Relaxed structures from a DFT study of La on C's site in SiC (P63mc)

They can include metastable forms and reference structures, such as a clean host or a free molecule. Learned potentials proposed many of the starting structures, and made any amorphous part.

A periodic cell (C47LaSi48, charge -1), relaxed in r2SCAN:
96
Lattice="0 0 10.0772 9.2335 5.3309 0 0 10.6619 0" pbc="T T T"
Si 3.086 5.347 0.01
Si 6.147 10.679 0.008
Si 9.232 10.669 0.001
C 6.133 5.355 1.825
C 4.704 7.953 1.841
C 3.093 10.694 1.825
C 4.537 13.28 1.843
C 1.552 2.713 1.871
C 3.076 5.318 1.884
C 1.589 7.873 1.878
C 7.676 8.047 1.866
C 9.231 10.636 1.879
C 6.143 10.657 1.879
C 7.651 13.21 1.879
La 0.007 9.808 2.027
Si 3.029 1.764 2.489
Si 4.579 4.387 2.511
Si 1.549 4.453 2.506
Si 0.001 7.027 2.536
Si 3.169 7.082 2.536
Si 6.204 7.092 2.485
Si 9.225 7.195 2.502
Si 4.646 9.719 2.513
Si 7.67 9.785 2.504
Si 6.063 12.418 2.538
Si 6.838 3.976 2.837
Si 2.402 9.305 2.84
C 0.001 1.846 4.436
C 3.062 1.78 4.397
C 4.579 4.45 4.423
C 7.67 4.434 4.438
C 1.531 4.465 4.399
C 0 7.116 4.428
C 3.094 7.089 4.443
C 6.172 7.108 4.395
C 1.567 9.764 4.438
C 4.654 9.782 4.425
C 7.695 9.796 4.398
C 6.139 12.421 4.444
Si 0.001 0.056 5.003
Si 1.534 2.701 5.023
Si 4.602 2.671 5.035
Si 4.634 8.001 5.033
Si 7.701 8.03 5.02
Si 9.232 10.661 5.037
Si 3.062 5.328 5.057
Si 6.119 5.348 5.054
Si 1.55 7.974 5.082
Si 3.118 10.682 5.055
Si 6.17 10.663 5.058
Si 7.685 13.308 5.083
C 0.001 0.017 6.893
C 1.548 2.706 6.897
C 4.61 2.678 6.924
C 0.001 5.346 6.926
C 3.067 5.346 6.936
C 6.131 5.339 6.914
C 4.626 8.009 6.923
C 7.687 8.036 6.894
C 3.102 10.67 6.915
C 6.168 10.677 6.936
C 1.539 8.005 6.953
C 7.7 13.336 6.955
Si 1.573 0.933 7.48
Si 0.001 3.567 7.543
Si 7.663 6.263 7.48
Si 3.079 3.577 7.559
Si 6.148 3.564 7.557
Si 1.537 6.224 7.573
Si 4.603 6.236 7.558
Si 0.004 8.909 7.575
Si 3.09 8.896 7.558
Si 6.159 8.908 7.559
Si 4.633 11.566 7.557
Si 7.7 11.554 7.574
C 1.615 0.972 9.329
C 7.618 6.302 9.329
C 0.002 3.567 9.438
C 3.081 3.589 9.438
C 6.149 3.564 9.447
C 4.611 6.235 9.435
C 3.089 8.897 9.448
C 6.155 8.92 9.436
C 4.624 11.566 9.433
C 1.535 6.228 9.456
C 0.004 8.94 9.47
C 7.701 11.56 9.456
Si 9.232 5.554 9.81
Si 6.154 5.35 10.046
Si 3.078 10.685 10.046
Si 1.554 2.7 10.068
Si 4.589 2.669 10.07
Si 1.56 7.997 10.068
Si 4.645 8 10.069
Si 7.679 8.032 10.065
Si 7.678 13.329 10.068

A periodic cell (C47LaSi48, charge +1), relaxed in r2SCAN:
96
Lattice="0 0 10.0772 9.2335 5.3309 0 0 10.6619 0" pbc="T T T"
Si 4.604 2.676 0.022
Si 3.064 5.331 0.026
Si 6.13 5.327 0.025
Si 4.623 7.983 0.014
Si 7.677 8.031 0.017
Si 6.157 10.671 0.029
Si 9.219 10.676 0.026
Si 7.666 13.337 0.026
La 0.67 10.556 1.396
C 1.502 2.619 1.899
C 4.593 2.665 1.899
C 3.042 5.3 1.896
C 6.095 5.331 1.902
C 1.521 7.97 1.869
C 4.629 7.96 1.873
C 7.614 8.071 1.896
C 3.159 10.656 1.874
C 6.145 10.675 1.898
C 9.224 10.666 1.903
C 7.656 13.289 1.908
Si 1.511 4.421 2.518
Si 4.577 4.439 2.523
Si 3.096 7.073 2.533
Si 6.136 7.095 2.519
Si 4.666 9.729 2.536
Si 7.663 9.821 2.523
Si 3.079 12.432 2.538
Si 6.124 12.427 2.526
Si 9.207 12.441 2.532
Si 7.588 4.413 2.592
Si 9.092 7.311 2.702
Si 2.317 9.308 2.923
C 3.061 1.777 4.429
C 4.591 4.439 4.415
C 1.525 4.451 4.411
C 3.073 7.08 4.438
C 6.149 7.106 4.419
C 4.643 9.774 4.439
C 7.681 9.795 4.418
C 6.133 12.437 4.42
C 9.219 12.449 4.427
C 7.64 4.427 4.496
C 1.54 9.776 4.527
C 9.205 7.169 4.553
Si 4.609 2.673 5.042
Si 6.11 5.329 5.041
Si 9.187 5.346 5.004
Si 4.612 7.991 5.048
Si 9.222 10.666 5.039
Si 7.66 13.314 5.044
Si 1.538 2.704 5.054
Si 3.064 5.317 5.054
Si 1.532 7.954 5.086
Si 7.65 8.044 5.067
Si 3.119 10.677 5.08
Si 6.158 10.675 5.058
C 1.545 2.714 6.921
C 4.606 2.677 6.934
C 3.059 5.327 6.942
C 6.09 5.332 6.92
C 1.544 7.967 6.946
C 4.602 7.999 6.936
C 7.653 8.054 6.934
C 3.116 10.666 6.934
C 6.15 10.675 6.942
C 9.22 10.666 6.933
C 7.656 13.3 6.923
C 9.205 5.342 7.043
Si 1.643 0.967 7.467
Si 7.528 6.314 7.488
Si 9.209 14.087 7.496
Si 3.083 3.572 7.582
Si 6.137 3.559 7.571
Si 1.529 6.191 7.583
Si 4.573 6.228 7.58
Si 3.079 8.883 7.563
Si 6.117 8.918 7.584
Si 9.22 8.901 7.568
Si 7.682 11.537 7.585
Si 4.642 11.575 7.574
Si 9.164 5.37 9.006
C 1.573 0.921 9.326
C 7.623 6.268 9.399
C 3.084 8.882 9.448
C 9.211 14.207 9.386
C 3.066 3.554 9.471
C 6.144 3.563 9.463
C 1.526 6.219 9.467
C 4.597 6.215 9.463
C 6.14 8.903 9.465
C 9.22 8.897 9.46
C 4.634 11.572 9.457
C 7.692 11.563 9.471
Si 3.136 10.652 10.037
Si 1.518 2.684 10.07
Si 1.547 7.992 10.061

A periodic cell (C47LaSi48, charge +1, atomic moments summing to 1.1 μB), relaxed in r2SCAN:
96
Lattice="0 0 10.0772 9.2335 5.3309 0 0 10.6619 0" pbc="T T T"
Si 4.604 2.671 0.022
Si 3.07 5.322 0.027
Si 6.133 5.327 0.016
Si 4.629 7.985 0.011
Si 7.684 8.022 0.014
Si 6.158 10.672 0.028
Si 9.222 10.672 0.022
Si 7.674 13.34 0.003
La 0.548 10.4 1.305
C 1.49 2.62 1.906
C 4.593 2.67 1.902
C 3.042 5.31 1.9
C 6.079 5.347 1.903
C 1.533 7.959 1.854
C 4.638 7.976 1.867
C 7.631 8.058 1.901
C 3.118 10.677 1.862
C 6.149 10.694 1.901
C 9.219 10.675 1.902
C 7.699 13.375 1.906
Si 3.063 1.773 2.539
Si 1.51 4.434 2.523
Si 4.563 4.44 2.529
Si 3.102 7.099 2.537
Si 6.131 7.116 2.524
Si 4.635 9.743 2.541
Si 7.665 9.819 2.528
Si 6.137 12.458 2.525
Si 9.224 12.451 2.535
Si 7.516 4.471 2.68
Si 9.097 7.258 2.697
Si 2.288 9.338 2.914
C 3.06 1.777 4.43
C 4.593 4.438 4.42
C 1.524 4.456 4.413
C 3.082 7.078 4.438
C 6.149 7.11 4.424
C 4.644 9.78 4.44
C 7.684 9.797 4.42
C 6.137 12.444 4.416
C 9.224 12.455 4.429
C 7.632 4.435 4.533
C 9.206 7.168 4.545
C 1.552 9.768 4.543
Si 4.607 2.671 5.045
Si 9.2 5.349 5.01
Si 9.223 10.669 5.044
Si 1.539 2.707 5.053
Si 3.065 5.317 5.056
Si 6.098 5.34 5.066
Si 1.548 7.952 5.088
Si 4.612 7.996 5.052
Si 7.653 8.044 5.071
Si 3.121 10.677 5.086
Si 6.159 10.678 5.056
Si 7.661 13.31 5.053
C 1.543 2.715 6.918
C 4.607 2.673 6.935
C 3.064 5.322 6.943
C 6.091 5.334 6.933
C 1.553 7.957 6.94
C 4.604 8 6.94
C 7.655 8.051 6.935
C 3.116 10.666 6.939
C 6.151 10.675 6.943
C 9.219 10.664 6.935
C 7.653 13.298 6.92
C 9.211 5.339 7.03
Si 1.653 0.974 7.474
Si 7.533 6.314 7.495
Si 9.218 14.071 7.479
Si 3.084 3.567 7.584
Si 6.137 3.557 7.568
Si 1.533 6.185 7.577
Si 4.574 6.229 7.585
Si 3.079 8.882 7.561
Si 6.122 8.916 7.584
Si 9.22 8.899 7.568
Si 7.683 11.538 7.585
Si 4.641 11.573 7.576
Si 9.187 5.358 8.984
C 1.59 0.931 9.325
C 9.226 14.158 9.337
C 7.632 6.26 9.397
C 3.085 8.88 9.449
C 3.069 3.55 9.476
C 6.144 3.561 9.46
C 1.537 6.196 9.459
C 4.599 6.215 9.468
C 6.148 8.904 9.467
C 9.222 8.895 9.461
C 4.636 11.566 9.459
C 7.693 11.562 9.476
Si 1.558 7.958 10.037
Si 3.126 10.66 10.036
Si 1.517 2.677 10.075

A periodic cell (C47LaSi48, charge +3), relaxed in r2SCAN:
96
Lattice="0 0 10.0772 9.2335 5.3309 0 0 10.6619 0" pbc="T T T"
Si 4.61 2.677 0.017
Si 3.074 5.318 0.013
Si 6.134 5.331 0.007
Si 4.633 7.992 0.005
Si 7.685 8.028 0.005
Si 6.169 10.683 0.015
Si 9.226 10.673 0.016
La 0.644 10.368 1.365
C 1.472 2.59 1.902
C 4.599 2.67 1.898
C 3.049 5.287 1.889
C 6.083 5.358 1.896
C 1.572 7.953 1.862
C 4.63 7.984 1.872
C 7.619 8.07 1.893
C 3.136 10.662 1.871
C 6.171 10.717 1.892
C 9.227 10.679 1.897
C 7.729 13.415 1.902
Si 1.51 4.438 2.531
Si 4.569 4.431 2.532
Si 3.112 7.046 2.52
Si 0.01 7.124 2.546
Si 6.125 7.125 2.531
Si 4.683 9.761 2.537
Si 7.676 9.836 2.533
Si 6.144 12.473 2.532
Si 3.073 12.434 2.55
Si 7.497 4.495 2.682
Si 9.07 7.309 2.701
Si 2.352 9.311 2.927
C 3.07 1.785 4.432
C 4.6 4.446 4.417
C 1.527 4.451 4.414
C 3.082 7.092 4.423
C 6.152 7.115 4.423
C 4.645 9.786 4.436
C 7.688 9.798 4.418
C 6.148 12.454 4.416
C 9.228 12.455 4.431
C 7.652 4.452 4.52
C 9.21 7.153 4.53
C 1.558 9.772 4.514
Si 4.617 2.681 5.049
Si 9.215 5.349 5.03
Si 9.227 10.669 5.046
Si 1.548 2.704 5.055
Si 3.069 5.32 5.054
Si 6.101 5.351 5.065
Si 1.542 7.95 5.085
Si 4.619 8.002 5.051
Si 7.651 8.047 5.069
Si 3.13 10.694 5.087
Si 6.168 10.687 5.06
Si 7.673 13.315 5.053
C 1.545 2.709 6.922
C 4.615 2.68 6.935
C 3.069 5.328 6.939
C 6.101 5.338 6.929
C 1.563 7.965 6.936
C 4.613 8.004 6.936
C 7.665 8.051 6.931
C 3.121 10.67 6.937
C 6.158 10.683 6.943
C 9.227 10.668 6.933
C 7.668 13.312 6.924
C 9.222 5.34 7.027
Si 1.659 0.971 7.474
Si 7.536 6.317 7.488
Si 9.232 14.079 7.481
Si 3.089 3.57 7.575
Si 6.143 3.562 7.567
Si 1.539 6.188 7.568
Si 4.579 6.233 7.576
Si 3.091 8.886 7.552
Si 6.13 8.924 7.577
Si 9.226 8.905 7.566
Si 7.694 11.545 7.577
Si 4.649 11.579 7.569
Si 9.177 5.368 8.972
C 1.57 0.91 9.35
C 7.645 6.256 9.405
C 0.006 8.866 9.367
C 3.094 8.884 9.438
C 3.07 3.547 9.468
C 6.15 3.568 9.46
C 1.538 6.196 9.453
C 4.604 6.22 9.464
C 6.153 8.909 9.465
C 9.223 8.895 9.459
C 4.644 11.577 9.455
C 7.704 11.573 9.47
Si 1.59 7.949 10.023
Si 3.152 10.654 10.02
Si 1.515 2.68 10.066
Si 7.678 13.352 10.075

A periodic cell (C47LaSi48, charge +3, atomic moments summing to 1.1 μB), relaxed in r2SCAN:
96
Lattice="0 0 10.0772 9.2335 5.3309 0 0 10.6619 0" pbc="T T T"
Si 1.521 2.684 0.001
Si 4.611 2.676 0.016
Si 3.077 5.319 0.008
Si 6.135 5.33 0.012
Si 4.636 7.994 0.004
Si 7.693 8.027 0.012
Si 6.173 10.68 0.008
Si 9.229 10.674 0.016
Si 7.675 13.346 0
La 0.58 10.321 1.374
C 1.502 2.623 1.903
C 4.606 2.668 1.897
C 3.053 5.292 1.883
C -0.001 5.351 1.897
C 6.07 5.361 1.897
C 1.579 7.953 1.881
C 4.628 7.998 1.88
C 7.632 8.066 1.896
C 3.142 10.659 1.882
C 6.186 10.713 1.883
C 7.72 13.395 1.903
Si 3.076 1.78 2.549
Si 1.516 4.438 2.525
Si 4.57 4.432 2.528
Si 3.126 7.027 2.515
Si 0.002 7.118 2.549
Si 6.136 7.125 2.534
Si 4.716 9.782 2.515
Si 7.686 9.827 2.528
Si 6.153 12.472 2.526
Si 7.486 4.48 2.685
Si 9.104 7.275 2.678
Si 2.36 9.307 2.943
C 3.065 1.791 4.433
C 1.525 4.458 4.412
C 4.593 4.45 4.416
C 3.076 7.105 4.417
C 6.149 7.118 4.425
C 4.624 9.787 4.417
C 7.683 9.8 4.416
C 6.141 12.453 4.413
C 9.221 12.454 4.433
C 7.64 4.444 4.534
C 9.212 7.161 4.53
C 1.544 9.777 4.508
Si 4.613 2.683 5.047
Si 9.201 5.356 5.022
Si 4.618 8.003 5.048
Si 9.223 10.669 5.046
Si 1.542 2.709 5.055
Si 3.064 5.325 5.051
Si 6.097 5.351 5.067
Si 1.528 7.949 5.087
Si 7.656 8.047 5.065
Si 3.12 10.705 5.087
Si 6.161 10.688 5.05
Si 7.664 13.314 5.057
C 1.548 2.714 6.925
C 4.614 2.68 6.934
C 3.069 5.335 6.935
C 6.099 5.34 6.933
C 1.56 7.968 6.936
C 4.612 8.007 6.932
C 7.667 8.052 6.931
C 3.12 10.669 6.936
C 6.154 10.679 6.935
C 9.226 10.668 6.934
C 7.664 13.307 6.925
C 9.225 5.344 7.033
Si 1.665 0.978 7.48
Si 7.534 6.32 7.491
Si 9.226 14.076 7.479
Si 3.091 3.575 7.575
Si 6.141 3.563 7.57
Si 1.538 6.189 7.569
Si 4.58 6.236 7.577
Si 3.091 8.886 7.554
Si 6.131 8.921 7.576
Si 9.227 8.905 7.57
Si 7.691 11.541 7.575
Si 4.65 11.579 7.569
Si 9.186 5.367 8.959
C 1.569 0.907 9.37
C 7.655 6.251 9.413
C 0.007 8.864 9.367
C 3.098 8.883 9.441
C 3.073 3.549 9.465
C 6.151 3.567 9.462
C 1.541 6.203 9.455
C 4.608 6.223 9.464
C 6.157 8.905 9.463
C 9.228 8.896 9.462
C 4.64 11.571 9.456
C 7.705 11.572 9.465
Si 1.591 7.957 10.031
Si 3.145 10.648 10.031

A periodic cell (C47LaSi48, atomic moments summing to 0.5 μB), relaxed in r2SCAN:
96
Lattice="0 0 10.0772 9.2335 5.3309 0 0 10.6619 0" pbc="T T T"
C 6.093 5.351 1.834
C 3.127 10.687 1.835
C 1.555 2.701 1.871
C 3.056 5.311 1.87
C 1.6 7.878 1.889
C 4.679 7.96 1.855
C 7.671 8.039 1.867
C 9.23 10.64 1.877
C 6.167 10.652 1.869
C 7.64 13.22 1.889
C 4.559 13.289 1.855
La 0.001 9.813 2.055
Si 3.039 1.767 2.499
Si 1.534 4.441 2.509
Si 4.543 4.406 2.498
Si 0.002 7.029 2.544
Si 3.16 7.047 2.527
Si 6.192 7.096 2.498
Si 9.222 7.2 2.511
Si 4.686 9.739 2.5
Si 7.687 9.775 2.507
Si 6.073 12.39 2.528
Si 6.846 3.999 2.826
Si 2.398 9.32 2.832
C 0.002 1.844 4.439
C 3.064 1.782 4.401
C 7.665 4.433 4.432
C 1.533 4.465 4.399
C 4.588 4.452 4.407
C 0.001 7.116 4.43
C 3.094 7.097 4.429
C 6.172 7.111 4.399
C 1.572 9.764 4.431
C 4.648 9.782 4.41
C 7.696 9.795 4.398
C 6.143 12.429 4.432
Si 0.002 0.056 5.009
Si 1.536 2.701 5.029
Si 4.604 2.673 5.035
Si -0.001 5.329 5.041
Si 4.635 8.002 5.034
Si 7.702 8.031 5.027
Si 3.062 5.332 5.052
Si 6.118 5.354 5.056
Si 1.548 7.976 5.084
Si 3.12 10.686 5.057
Si 6.172 10.664 5.053
Si 7.69 13.307 5.085
C 0 0.017 6.896
C 1.547 2.703 6.902
C 4.612 2.679 6.921
C -0.001 5.344 6.927
C 3.067 5.345 6.931
C 6.131 5.339 6.914
C 4.623 8.009 6.919
C 7.688 8.033 6.9
C 3.102 10.669 6.914
C 6.165 10.677 6.932
C 1.537 8.007 6.953
C 7.699 13.339 6.954
Si 1.574 0.93 7.487
Si 0.001 3.567 7.547
Si 7.662 6.261 7.488
Si 3.079 3.574 7.557
Si 6.147 3.565 7.555
Si 1.535 6.225 7.569
Si 4.603 6.236 7.554
Si 0.003 8.91 7.577
Si 3.089 8.896 7.556
Si 6.157 8.905 7.555
Si 4.632 11.567 7.555
Si 7.7 11.556 7.569
C 1.616 0.965 9.34
C 7.619 6.296 9.343
C 0.002 3.566 9.441
C 3.083 3.585 9.439
C 6.147 3.565 9.447
C 4.606 6.235 9.435
C 3.09 8.897 9.448
C 6.153 8.917 9.437
C 4.628 11.566 9.434
C 1.533 6.23 9.453
C 0.005 8.94 9.481
C 7.702 11.564 9.454
Si 0 0.215 9.818
Si 6.146 5.349 10.043
Si 3.085 10.681 10.043
Si 1.554 2.697 10.066
Si 4.594 2.67 10.067
Si 3.079 5.345 10.072
Si 1.562 7.998 10.065
Si 4.64 8.001 10.066
Si 7.679 8.03 10.064
Si 6.154 10.677 10.07
Si 9.232 10.669 10.073
Si 7.676 13.332 10.066

A periodic cell (C47LaSi48, charge +2, atomic moments summing to 0.6 μB), relaxed in r2SCAN:
96
Lattice="0 0 10.0772 9.2335 5.3309 0 0 10.6619 0" pbc="T T T"
Si 4.602 2.673 0.018
Si 3.068 5.321 0.019
Si 6.125 5.327 0.011
Si 4.629 7.988 0.009
Si 7.682 8.028 0.01
Si 6.161 10.676 0.021
Si 9.221 10.672 0.02
Si 7.671 13.345 0
La 0.595 10.347 1.358
C 1.498 2.616 1.9
C 4.598 2.664 1.898
C 3.047 5.295 1.891
C 6.077 5.351 1.896
C 1.563 7.956 1.866
C 4.633 7.982 1.872
C 7.628 8.062 1.894
C 3.131 10.657 1.871
C 6.168 10.703 1.894
C 9.228 10.676 1.899
C 7.711 13.379 1.9
Si 1.514 4.43 2.522
Si 4.566 4.433 2.525
Si 0.001 7.118 2.538
Si 3.115 7.061 2.529
Si 6.131 7.118 2.522
Si 4.673 9.756 2.533
Si 7.675 9.822 2.525
Si 3.071 12.431 2.539
Si 6.146 12.462 2.523
Si 7.501 4.466 2.667
Si 9.101 7.27 2.671
Si 2.33 9.315 2.932
C 3.065 1.776 4.427
C 1.526 4.449 4.411
C 4.595 4.438 4.415
C 3.082 7.079 4.431
C 6.149 7.111 4.418
C 4.644 9.781 4.434
C 7.687 9.795 4.415
C 6.143 12.444 4.412
C 9.226 12.451 4.427
C 7.64 4.438 4.521
C 9.209 7.155 4.524
C 1.549 9.769 4.531
Si 1.542 2.699 5.048
Si 4.612 2.671 5.042
Si 9.201 5.348 5.02
Si 4.615 7.997 5.048
Si 9.226 10.666 5.041
Si 7.667 13.309 5.05
Si 3.067 5.315 5.053
Si 6.098 5.343 5.058
Si 1.544 7.947 5.086
Si 7.655 8.04 5.058
Si 3.125 10.682 5.086
Si 6.164 10.678 5.054
C 1.543 2.709 6.918
C 4.609 2.675 6.932
C 3.063 5.323 6.939
C 6.09 5.334 6.926
C 1.555 7.962 6.939
C 4.607 8.002 6.934
C 7.66 8.052 6.925
C 3.116 10.666 6.939
C 6.153 10.678 6.939
C 9.222 10.664 6.932
C 7.659 13.303 6.92
C 9.212 5.342 7.032
Si 1.65 0.969 7.477
Si 7.527 6.317 7.484
Si 9.22 14.082 7.478
Si 3.084 3.568 7.579
Si 6.137 3.558 7.567
Si 1.533 6.185 7.572
Si 4.572 6.231 7.579
Si 3.084 8.882 7.558
Si 6.124 8.919 7.578
Si 9.222 8.9 7.567
Si 7.686 11.539 7.579
Si 4.644 11.575 7.573
Si 9.166 5.372 8.984
C 1.562 0.91 9.349
C 7.627 6.261 9.396
C 3.087 8.881 9.444
C 9.227 14.194 9.355
C 3.064 3.547 9.469
C 6.143 3.563 9.46
C 1.531 6.201 9.457
C 4.597 6.218 9.463
C 6.147 8.906 9.463
C 9.222 8.895 9.459
C 4.632 11.569 9.458
C 7.697 11.569 9.469
Si 1.571 7.959 10.036
Si 3.131 10.652 10.035
Si 1.513 2.678 10.074

A periodic cell (C47LaSi48, charge +5), relaxed in r2SCAN:
96
Lattice="0 0 10.0772 9.2335 5.3309 0 0 10.6619 0" pbc="T T T"
Si 1.549 2.689 0.008
Si 0.009 5.337 0.01
Si 4.627 8.001 0.01
Si 3.102 10.659 0.008
La 8.552 4.94 1.417
C 1.626 2.725 1.9
C 4.647 2.683 1.887
C 6.068 5.294 1.904
C 0 5.351 1.894
C 3.007 5.404 1.869
C 7.776 7.875 1.907
C 4.634 7.987 1.894
C 1.475 8.128 1.908
C 6.183 10.562 1.868
C 3.173 10.708 1.9
C 7.619 13.271 1.904
Si 1.535 4.497 2.531
Si 4.462 4.485 2.473
Si 3.074 7.165 2.532
Si 4.662 9.743 2.531
Si 7.743 9.739 2.532
Si 6.115 12.284 2.473
Si 3.125 1.805 2.552
Si 6.156 7.087 2.566
Si 9.215 12.449 2.566
Si 0.188 1.924 2.7
Si 1.761 9.862 2.701
Si 6.718 3.879 3.06
C 3.104 1.793 4.435
C 4.686 4.435 4.374
C 1.576 4.465 4.414
C 0.03 7.119 4.442
C 3.107 7.132 4.411
C 6.181 7.128 4.442
C 4.654 9.794 4.414
C 7.73 9.786 4.411
C 6.184 12.502 4.374
C 0.044 1.822 4.531
C 7.698 4.445 4.499
C 1.599 9.789 4.531
Si 0.041 0.023 5.042
Si 3.095 5.366 5.037
Si 6.195 10.658 5.037
Si 1.6 2.716 5.081
Si 4.624 2.669 5.062
Si 0.035 5.334 5.057
Si 6.15 5.399 5.107
Si 1.581 7.987 5.065
Si 4.637 8.025 5.057
Si 7.708 8.037 5.065
Si 3.152 10.69 5.081
Si 7.751 13.287 5.107
C 1.58 2.719 6.94
C 4.638 2.677 6.933
C 0.02 5.333 6.936
C 3.1 5.343 6.92
C 6.127 5.337 6.944
C 1.579 7.983 6.932
C 4.629 8.012 6.936
C 7.703 8.037 6.932
C 3.145 10.67 6.94
C 6.178 10.675 6.92
C 7.686 13.299 6.944
C 0.018 0.01 7.04
Si 1.71 0.987 7.497
Si 7.582 6.304 7.494
Si 0.017 8.745 7.495
Si 0.023 3.571 7.575
Si 3.117 3.587 7.575
Si 6.157 3.554 7.553
Si 1.555 6.211 7.566
Si 4.595 6.25 7.565
Si 3.105 8.896 7.575
Si 6.157 8.902 7.566
Si 7.711 11.516 7.565
Si 4.666 11.566 7.574
Si 0.055 0.032 8.973
C 1.58 0.912 9.427
C 6.145 3.547 9.44
C 7.669 6.215 9.397
C 9.216 14.196 9.398
C 0.019 3.558 9.467
C 3.087 3.572 9.467
C 1.528 6.247 9.462
C 4.59 6.237 9.452
C 3.091 8.899 9.467
C 6.175 8.861 9.461
C 4.637 11.548 9.466
C 7.696 11.518 9.453
Si 6.064 5.307 10.02
Si 7.628 13.26 10.021
Si 4.609 2.661 10.065
Si 3.049 5.354 10.066
Si 1.559 8.026 10.073
Si 7.73 7.999 10.073
Si 6.162 10.625 10.065

A periodic cell (C47LaSi48, charge +4, atomic moments summing to 0.5 μB), relaxed in r2SCAN:
96
Lattice="0 0 10.0772 9.2335 5.3309 0 0 10.6619 0" pbc="T T T"
Si 1.55 2.692 0.008
Si 4.604 2.658 0.002
Si 0.011 5.34 0.017
Si 3.06 5.35 0.008
Si 4.63 8.001 0.017
Si 6.163 10.637 0.007
Si 3.106 10.658 0.008
La 8.622 4.977 1.339
C 1.616 2.725 1.899
C 4.617 2.666 1.878
C 6.101 5.319 1.879
C 0.011 5.352 1.899
C 3.042 5.388 1.885
C 7.776 7.895 1.906
C 4.641 7.995 1.898
C 1.493 8.117 1.907
C 6.186 10.6 1.885
C 3.167 10.7 1.899
C 7.657 13.286 1.879
Si 3.118 1.801 2.543
Si 1.55 4.498 2.536
Si 4.518 4.453 2.517
Si 3.088 7.151 2.537
Si 4.671 9.755 2.535
Si 7.738 9.759 2.537
Si 6.115 12.348 2.517
Si 6.165 7.094 2.558
Si 9.225 12.453 2.559
Si 0.174 1.944 2.708
Si 1.772 9.84 2.708
Si 6.86 3.961 2.961
C 3.094 1.787 4.431
C 1.556 4.463 4.419
C 4.615 4.454 4.418
C 0.017 7.119 4.438
C 3.095 7.125 4.418
C 6.174 7.117 4.438
C 4.643 9.778 4.419
C 7.718 9.78 4.418
C 6.164 12.431 4.418
C 0.036 1.818 4.534
C 7.693 4.441 4.511
C 1.592 9.784 4.534
Si 0.032 0.018 5.041
Si 1.595 2.715 5.077
Si 4.626 2.67 5.055
Si 0.02 5.332 5.054
Si 3.078 5.355 5.055
Si 6.118 5.371 5.092
Si 1.571 7.979 5.061
Si 4.629 8.013 5.054
Si 7.696 8.032 5.061
Si 6.177 10.649 5.055
Si 3.149 10.686 5.077
Si 7.711 13.274 5.093
C 1.576 2.72 6.938
C 4.629 2.672 6.936
C 0.013 5.333 6.938
C 3.083 5.347 6.939
C 6.119 5.334 6.939
C 1.575 7.979 6.928
C 4.626 8.007 6.938
C 7.698 8.036 6.929
C 3.144 10.667 6.938
C 6.172 10.658 6.939
C 7.679 13.293 6.94
C 0.016 0.009 7.029
Si 1.715 0.99 7.492
Si 7.574 6.301 7.48
Si 0.011 8.739 7.48
Si 0.018 3.571 7.572
Si 3.114 3.589 7.579
Si 6.15 3.55 7.552
Si 1.548 6.21 7.576
Si 4.589 6.245 7.568
Si 3.102 8.891 7.572
Si 6.153 8.897 7.576
Si 7.703 11.513 7.569
Si 4.666 11.564 7.579
Si 0.06 0.035 8.944
C 1.585 0.915 9.418
C 6.145 3.547 9.44
C 7.675 6.226 9.372
C 9.229 14.195 9.372
C 0.019 3.562 9.465
C 3.086 3.572 9.467
C 1.533 6.244 9.471
C 4.594 6.238 9.455
C 3.093 8.897 9.465
C 6.174 8.867 9.47
C 4.637 11.548 9.467
C 7.699 11.521 9.456
Si 6.077 5.312 10.019
Si 7.639 13.268 10.019
Si 1.563 8.022 10.072
Si 7.729 8.005 10.072

A periodic cell (C47LaSi48, charge -1), relaxed in r2SCAN:
96
Lattice="0 0 10.0772 9.2335 5.3309 0 0 10.6619 0" pbc="T T T"
Si 3.095 5.342 0.015
Si 1.55 7.998 0.002
Si 6.165 10.667 0.002
Si 4.637 13.333 0.015
Si 0.045 1.801 1.555
C 1.625 2.713 1.889
C 0.02 5.324 1.875
C 3.093 5.348 1.899
C 6.151 5.327 1.879
C 1.548 7.998 1.889
C 4.612 8.011 1.886
C 7.652 8.012 1.869
C 3.082 10.678 1.875
C 6.163 10.665 1.889
C 4.642 13.328 1.899
C 7.707 13.313 1.886
C 9.227 15.944 1.868
Si 4.617 4.44 2.523
Si 1.562 4.461 2.535
Si 0.014 7.098 2.514
Si 3.082 7.12 2.54
Si 6.122 7.105 2.496
Si 1.554 9.776 2.5
Si 4.617 9.788 2.514
Si 7.707 9.784 2.5
Si 3.107 12.446 2.535
Si 6.172 12.433 2.54
Si 7.676 15.075 2.495
La 8.731 6.818 4.099
C 4.62 4.442 4.411
C 7.646 4.419 4.393
C 1.59 4.491 4.423
C 0.018 7.067 4.385
C 3.088 7.129 4.425
C 6.111 7.076 4.394
C 1.591 9.803 4.37
C 4.593 9.806 4.385
C 7.751 9.8 4.37
C 6.183 12.432 4.425
C 3.149 12.454 4.423
Si 0.036 5.325 5.032
Si 3.108 5.368 5.048
Si 3.092 10.691 5.032
Si 4.668 13.33 5.048
Si 1.694 2.751 5.134
Si 6.123 5.311 5.056
Si 1.524 7.984 5.066
Si 4.607 8.05 5.075
Si 6.141 10.65 5.067
Si 7.739 13.289 5.075
Si 6.994 8.431 5.362
Si 0.026 9.837 5.361
C 4.635 2.678 6.933
C 0.012 5.339 6.914
C 3.1 5.337 6.933
C 6.158 5.33 6.924
C 3.093 10.664 6.914
C 0.015 0.031 6.997
C 1.604 2.701 6.997
C 1.581 7.97 6.963
C 4.592 7.993 6.965
C 7.73 7.991 6.998
C 6.156 10.709 6.963
C 7.681 13.304 6.965
Si 0.037 3.573 7.548
Si 1.576 11.569 7.548
Si 3.126 3.579 7.584
Si 1.565 6.211 7.572
Si 4.617 6.234 7.571
Si 7.691 6.215 7.558
Si 0.015 8.839 7.554
Si 3.081 8.883 7.581
Si 6.126 8.918 7.554
Si 4.625 11.573 7.572
Si 7.698 11.55 7.581
Si 6.171 14.204 7.571
C 0.02 3.599 9.413
C 7.666 6.201 9.416
C 1.59 11.541 9.413
C 3.13 3.581 9.461
C 1.558 6.217 9.463
C 4.628 6.232 9.461
C 0.015 8.861 9.452
C 3.085 8.897 9.468
C 6.144 8.906 9.452
C 7.711 11.547 9.468
C 4.628 11.564 9.463
C 6.173 14.216 9.461
Si 0.01 0.013 10.016
Si 1.561 2.675 10.025
Si 7.713 7.997 10.016
Si 0.019 5.335 10.069
Si 6.155 5.329 10.064
Si 4.624 8.012 10.076
Si 3.094 10.673 10.069
Si 7.713 13.323 10.075
